Relaxed crystal structures

Y3ScSi4O14 (P2), relaxed in r2SCAN:
{"group": "P2", "cell": {"a": 6.798, "b": 8.848, "c": 4.714, "beta": 101.93}, "sites": [["Sc", "1a", 0, 0.31, 0], ["Y", "1a", 0, 0.6925, 0], ["Y", "1c", 0.5, 0.8087, 0], ["Y", "1c", 0.5, 0.2, 0], ["Si", "2e", 0.2157, 0.0037, 0.4078], ["Si", "2e", 0.7224, 0.4909, 0.4175], ["O", "1b", 0, 0.9849, 0.5], ["O", "1d", 0.5, 0.4699, 0.5], ["O", "2e", 0.3827, 0.007, 0.7088], ["O", "2e", 0.8816, 0.4928, 0.7247], ["O", "2e", 0.2185, 0.1565, 0.2148], ["O", "2e", 0.2386, 0.853, 0.2161], ["O", "2e", 0.7538, 0.3463, 0.2181], ["O", "2e", 0.7319, 0.6464, 0.2349]]}

Y2Si2O7 (P41212), relaxed in r2SCAN:
{"group": "P4_12_12", "cell": {"a": 6.648, "c": 12.115}, "sites": [["Y", "8b", 0.8778, 0.3494, 0.1334], ["Si", "8b", 0.9028, 0.1547, 0.6236], ["O", "4a", 0.3152, 0.3152, 0], ["O", "8b", 0.0676, 0.9756, 0.6272], ["O", "8b", 0.0519, 0.3348, 0.5754], ["O", "8b", 0.7001, 0.1385, 0.5497]]}

Y2Si2O7 (Cm), relaxed in r2SCAN:
{"group": "Cm", "cell": {"a": 8.296, "b": 8.69, "c": 5.026, "beta": 123.75}, "sites": [["Y", "4b", 0.958, 0.2227, 0.227], ["Si", "2a", 0.246, 0, 0.1967], ["Si", "2a", 0.7895, 0, 0.6337], ["O", "2a", 0.0036, 0, -0.0129], ["O", "2a", 0.3775, 0, 0.0539], ["O", "2a", 0.8567, 0, 0.3823], ["O", "4b", 0.269, 0.1665, 0.354], ["O", "4b", 0.6986, 0.1545, 0.6805]]}

Y4GeSi3O14 (Pm), relaxed in r2SCAN:
{"group": "Pm", "cell": {"a": 5.104, "b": 8.072, "c": 7.399, "beta": 109.65}, "sites": [["Y", "2c", 0.2296, 0.2451, 0.2521], ["Y", "2c", 0.7806, 0.2597, 0.7433], ["Si", "1a", 0.1658, 0, 0.5743], ["Ge", "1a", 0.7006, 0, 0.123], ["Si", "1b", 0.8496, 0.5, 0.4258], ["Si", "1b", 0.2974, 0.5, 0.8669], ["O", "1a", 0.4057, 0, 0.1844], ["O", "1a", 0.9453, 0, 0.6878], ["O", "1a", 1.0026, 0, 0.338], ["O", "1b", 0.5748, 0.5, 0.8095], ["O", "1b", 0.0714, 0.5, 0.3141], ["O", "1b", 0.0159, 0.5, 0.6637], ["O", "2c", 0.7919, 0.1774, 0.0282], ["O", "2c", 0.228, 0.3355, 0.9666], ["O", "2c", 0.343, 0.1694, 0.5949], ["O", "2c", 0.6727, 0.3308, 0.4043]]}
